Relaxed crystal structures

KCePd6Se8 (Pm-3), relaxed in r2SCAN:
{"group": "Pm-3", "cell": {"a": 7.042}, "sites": [["K", "1a", 0, 0, 0], ["Ce", "1b", 0.5, 0.5, 0.5], ["Pd", "6f", 0.2785, 0, 0.5], ["Se", "8i", 0.2583, 0.2583, 0.2583]]}
